Relaxed structures from a DFT study of one Ta atom on free-standing monolayer 1H-MoS2 with a vacancy of one Mo and all its six S neighbours

They can include metastable forms and reference structures, such as a clean host or a free molecule. Learned potentials proposed many of the starting structures, and made any amorphous part.

A slab (Mo26S48Ta, net moment 3 μB), relaxed in r2SCAN+rVV10:
75
Lattice="14.2758 8.2421 0 -14.2758 8.2421 0 0 0 17" pbc="T T F"
S -1.52 4.475 6.817
S 1.515 4.474 6.817
S -7.958 4.631 6.825
S -4.755 4.59 6.803
S 4.75 4.59 6.803
S 7.953 4.631 6.824
S -3.159 7.332 6.84
S -0.002 7.33 6.846
S 3.154 7.332 6.84
S -9.68 7.389 6.82
S -6.389 7.378 6.831
S 6.384 7.378 6.831
S 9.675 7.389 6.819
S -7.97 10.131 6.8
S -4.746 10.123 6.822
S -1.552 10.146 6.834
S 1.548 10.146 6.834
S 4.742 10.123 6.822
S 7.966 10.131 6.801
S -3.1 12.95 6.791
S 3.095 12.95 6.791
S -0.002 13.075 6.765
S -2.938 1.723 6.929
S 2.933 1.722 6.93
Mo -4.719 2.772 8.322
Mo 4.715 2.772 8.322
Mo -1.566 14.019 8.299
Mo 1.561 14.02 8.299
Mo -1.292 2.621 8.371
Mo 1.286 2.621 8.372
Mo -3.16 5.45 8.367
Mo 3.156 5.45 8.367
Mo -6.36 5.531 8.374
Mo -0.002 5.466 8.398
Mo 6.355 5.531 8.373
Mo -9.574 5.568 8.367
Mo 9.569 5.568 8.366
Mo -11.41 8.091 8.387
Mo 11.404 8.092 8.386
Mo -8.018 8.316 8.361
Mo -4.767 8.279 8.376
Mo -1.573 8.282 8.388
Mo 1.568 8.282 8.388
Mo 4.762 8.279 8.376
Mo 8.014 8.316 8.361
Mo -6.349 11.035 8.375
Mo 6.344 11.035 8.376
Mo -3.142 11.067 8.359
Mo -0.002 11.144 8.368
Mo 3.137 11.067 8.36
Ta -0.002 0.148 9.036
S -1.557 4.421 9.911
S 1.552 4.421 9.911
S -7.969 4.636 9.92
S -4.744 4.56 9.9
S 4.74 4.56 9.9
S 7.964 4.636 9.919
S -3.171 7.32 9.917
S -0.002 7.333 9.944
S 3.167 7.32 9.917
S -9.706 7.42 9.902
S -6.398 7.384 9.911
S 6.394 7.384 9.911
S 9.702 7.419 9.902
S -8.003 10.127 9.899
S -4.738 10.133 9.918
S 4.733 10.133 9.919
S 7.999 10.127 9.899
S -1.562 10.172 9.917
S 1.557 10.172 9.917
S -3.056 12.974 9.87
S 3.051 12.975 9.87
S -0.002 13.263 9.916
S -1.896 1.121 10.233
S 1.889 1.12 10.235

A slab (Mo26S48Ta, net moment 3 μB), relaxed in r2SCAN+rVV10:
75
Lattice="14.2758 8.2421 0 -14.2758 8.2421 0 0 0 17" pbc="T T F"
S -1.525 4.436 6.805
S 1.528 4.442 6.806
S -7.971 4.6 6.825
S -4.769 4.55 6.796
S 4.764 4.558 6.784
S 7.973 4.605 6.829
S -9.66 7.346 6.806
S -6.377 7.34 6.821
S -3.166 7.282 6.825
S -0.003 7.28 6.827
S 3.165 7.294 6.82
S 6.385 7.34 6.825
S 9.676 7.344 6.806
S -7.952 10.094 6.784
S -4.732 10.101 6.824
S -1.567 10.077 6.791
S 1.554 10.081 6.791
S 4.724 10.1 6.823
S 7.946 10.093 6.795
S -3.08 12.949 6.806
S 3.082 12.941 6.803
S 2.935 1.7 6.876
S 11.337 9.933 6.917
S -0.01 13.092 6.902
Mo 1.273 2.563 8.338
Mo 4.725 2.733 8.295
Mo 3.171 5.421 8.349
Mo -11.418 8.067 8.333
Mo -7.997 8.28 8.349
Mo -0.008 11.021 8.304
Mo 9.541 10.971 8.309
Mo 1.59 14.094 8.345
Mo -1.268 2.576 8.358
Mo -3.17 5.407 8.356
Mo -0.001 5.423 8.379
Mo -9.579 5.53 8.377
Mo -6.367 5.497 8.372
Mo 6.361 5.49 8.371
Mo 9.58 5.532 8.382
Mo 11.413 8.049 8.363
Mo -4.759 8.242 8.368
Mo -1.579 8.226 8.371
Mo 1.575 8.226 8.372
Mo 4.758 8.243 8.367
Mo 8.007 8.282 8.355
Mo -6.343 11.008 8.372
Mo -3.104 11.033 8.353
Mo 3.099 11.034 8.353
Mo 6.331 11.006 8.371
Mo -1.595 14.102 8.356
Ta -0.003 0 9.103
S -1.553 4.377 9.893
S 1.558 4.372 9.88
S -4.749 4.518 9.891
S 4.738 4.514 9.89
S -7.974 4.603 9.925
S 7.97 4.603 9.926
S -3.171 7.272 9.906
S -0.002 7.279 9.925
S 3.17 7.276 9.906
S 6.392 7.349 9.904
S -9.71 7.403 9.877
S -6.391 7.353 9.907
S 9.709 7.402 9.895
S -8.002 10.091 9.889
S -4.718 10.104 9.905
S -1.542 10.116 9.891
S 1.536 10.118 9.89
S 4.711 10.102 9.906
S 7.986 10.094 9.891
S -3.008 12.95 9.891
S 3.014 12.952 9.885
S -1.907 1.108 10.216
S -12.348 9.349 10.196
S 0.011 14.271 10.207

A slab (Mo26S48Ta, net moment 3 μB), relaxed in r2SCAN+rVV10:
75
Lattice="14.2758 8.2421 0 -14.2758 8.2421 0 0 0 17" pbc="T T F"
S 2.95 1.724 6.742
S -9.659 7.365 6.749
S 3.068 12.924 6.749
S -0.018 13.067 6.743
S -1.54 4.422 6.79
S -4.759 4.543 6.752
S 1.513 4.477 6.752
S 4.714 4.543 6.79
S -7.964 4.597 6.766
S 7.93 4.604 6.791
S -6.383 7.342 6.772
S -3.175 7.301 6.79
S -0.022 7.314 6.79
S 3.141 7.322 6.782
S 6.365 7.34 6.79
S 9.676 7.365 6.791
S -8.01 10.096 6.786
S -4.771 10.103 6.782
S -1.578 10.13 6.79
S 1.527 10.13 6.786
S 4.726 10.098 6.772
S 7.961 10.091 6.752
S -3.121 12.935 6.752
S -2.906 1.677 6.894
Mo 1.355 2.624 8.269
Mo -4.728 2.729 8.28
Mo 4.633 2.704 8.327
Mo -3.174 5.416 8.32
Mo -0.029 5.441 8.335
Mo -9.591 5.537 8.302
Mo -6.364 5.497 8.319
Mo 3.126 5.458 8.322
Mo 6.327 5.493 8.335
Mo 9.549 5.546 8.335
Mo -11.327 8.145 8.282
Mo -4.779 8.248 8.327
Mo -8.008 8.258 8.311
Mo -1.594 8.258 8.335
Mo 1.553 8.263 8.335
Mo 4.743 8.256 8.327
Mo 7.998 8.282 8.32
Mo -6.38 11.006 8.335
Mo -3.164 11.048 8.322
Mo 3.12 11.047 8.311
Mo 6.333 11.004 8.319
Mo -0.026 11.12 8.327
Mo -1.595 13.998 8.269
Mo 1.558 13.978 8.282
Mo -1.294 2.568 8.364
Mo 11.405 8.078 8.364
Ta -0.099 0.057 8.876
S 1.52 4.435 9.838
S -9.686 7.366 9.837
S -3.081 12.949 9.838
S 3.054 12.946 9.837
S 2.826 1.657 9.874
S -1.571 4.397 9.869
S -4.757 4.522 9.851
S 4.702 4.543 9.871
S -7.982 4.608 9.856
S 7.935 4.604 9.885
S -6.396 7.339 9.865
S -3.185 7.291 9.867
S -0.02 7.31 9.885
S 3.144 7.316 9.874
S 6.369 7.354 9.868
S 9.682 7.404 9.869
S -8.018 10.076 9.869
S -4.764 10.102 9.874
S -1.584 10.14 9.87
S 1.541 10.147 9.869
S 4.721 10.111 9.866
S 7.98 10.1 9.851
S -0.023 13.208 9.874
S -1.758 1.015 10.258

A slab (Mo26S48Ta, net moment 3 μB), relaxed in r2SCAN+rVV10:
75
Lattice="14.2758 8.2421 0 -14.2758 8.2421 0 0 0 17" pbc="T T F"
S -1.465 0.846 6.854
S 2.942 1.784 6.933
S -4.817 4.579 6.936
S 1.534 4.595 6.916
S 7.898 4.61 6.946
S -0.043 7.339 6.946
S -6.438 7.361 6.949
S 3.143 7.374 6.946
S -4.815 10.075 6.946
S 4.682 10.136 6.949
S 7.902 10.124 6.937
S -3.212 12.857 6.916
S -0.074 13.042 6.933
S -1.555 4.381 6.953
S -8.033 4.637 6.958
S 4.712 4.598 6.955
S -3.211 7.27 6.969
S -9.717 7.403 6.959
S 6.374 7.387 6.969
S 9.705 7.398 6.953
S -8.03 10.108 6.953
S -1.627 10.104 6.955
S 1.506 10.141 6.953
S 3.006 12.954 6.959
Mo -0.985 2.647 8.5
Mo -4.876 2.816 8.5
Mo 1.424 2.845 8.5
Mo 4.642 2.758 8.5
Mo -3.221 5.385 8.5
Mo -6.417 5.535 8.5
Mo -0.03 5.494 8.5
Mo 3.145 5.538 8.5
Mo 6.321 5.523 8.5
Mo 9.503 5.521 8.5
Mo -9.655 5.574 8.5
Mo 11.491 7.772 8.5
Mo -11.333 8.246 8.5
Mo -4.821 8.237 8.5
Mo -1.623 8.248 8.5
Mo -8.044 8.282 8.5
Mo 1.539 8.284 8.5
Mo 4.732 8.298 8.5
Mo 8.002 8.338 8.5
Ta 14.256 8.251 8.501
Mo -6.406 11.009 8.5
Mo -3.224 10.991 8.5
Mo 6.274 11.031 8.5
Mo -0.068 11.084 8.5
Mo 3.081 11.066 8.5
Mo -1.75 13.827 8.5
Mo 1.467 13.931 8.499
S -1.555 4.38 10.047
S -8.033 4.637 10.041
S 4.712 4.598 10.045
S -3.211 7.27 10.031
S -9.717 7.403 10.041
S 6.374 7.387 10.031
S 9.705 7.398 10.047
S -8.03 10.108 10.047
S -1.627 10.104 10.045
S 1.507 10.141 10.047
S 3.006 12.954 10.041
S -1.466 0.846 10.146
S 2.942 1.784 10.067
S -4.817 4.579 10.064
S 1.534 4.595 10.084
S 7.898 4.61 10.054
S -0.043 7.339 10.054
S -6.438 7.361 10.051
S 3.143 7.374 10.054
S -4.815 10.075 10.054
S 4.682 10.136 10.051
S 7.902 10.124 10.063
S -3.212 12.858 10.083
S -0.074 13.043 10.067

A slab (Mo26S48Ta, net moment 3 μB), relaxed in r2SCAN+rVV10:
75
Lattice="14.2758 8.2421 0 -14.2758 8.2421 0 0 0 17" pbc="T T F"
S -2.954 1.704 6.951
S 2.952 1.705 6.951
S -1.544 4.435 6.954
S 1.542 4.435 6.954
S -4.737 4.538 6.954
S 4.735 4.538 6.955
S -7.96 4.595 6.955
S 7.958 4.596 6.955
S -6.372 7.33 6.952
S -3.164 7.302 6.952
S -0.001 7.293 6.955
S 3.162 7.301 6.953
S 6.37 7.33 6.953
S -9.664 7.361 6.954
S 9.662 7.361 6.955
S -7.979 10.075 6.955
S -4.743 10.095 6.952
S -1.563 10.114 6.954
S 1.561 10.114 6.955
S 4.741 10.094 6.953
S 7.977 10.074 6.955
S -3.07 12.931 6.954
S 3.068 12.93 6.954
S -0.001 13.075 6.952
Ta -0.001 0 8.506
Mo -1.399 2.604 8.501
Mo 1.398 2.604 8.501
Mo -4.679 2.701 8.499
Mo 4.677 2.701 8.5
Mo -3.15 5.44 8.499
Mo -0.001 5.416 8.499
Mo 3.148 5.44 8.499
Mo -9.586 5.534 8.499
Mo -6.348 5.486 8.499
Mo 6.346 5.486 8.5
Mo 9.584 5.534 8.5
Mo -11.322 8.151 8.5
Mo -7.991 8.249 8.499
Mo -4.76 8.242 8.498
Mo -1.579 8.245 8.499
Mo 1.577 8.244 8.499
Mo 4.757 8.242 8.499
Mo 7.989 8.249 8.5
Mo 11.32 8.151 8.501
Mo -6.352 10.995 8.499
Mo -3.138 11.037 8.499
Mo 3.136 11.037 8.499
Mo 6.35 10.995 8.499
Mo -0.001 11.083 8.499
Mo -1.557 13.971 8.501
Mo 1.555 13.971 8.501
S -2.954 1.705 10.048
S 2.953 1.705 10.048
S -1.545 4.436 10.045
S 1.542 4.436 10.045
S -4.737 4.538 10.043
S 4.734 4.538 10.044
S -7.96 4.595 10.044
S 7.958 4.595 10.044
S -6.372 7.33 10.045
S -3.164 7.302 10.045
S -0.001 7.294 10.043
S 3.161 7.302 10.046
S 6.37 7.33 10.046
S -9.663 7.361 10.045
S 9.662 7.361 10.046
S -7.979 10.074 10.043
S -4.743 10.094 10.045
S -1.563 10.114 10.043
S 1.561 10.114 10.043
S 4.741 10.095 10.046
S 7.977 10.074 10.044
S -3.071 12.929 10.046
S 3.069 12.929 10.045
S -0.001 13.074 10.049
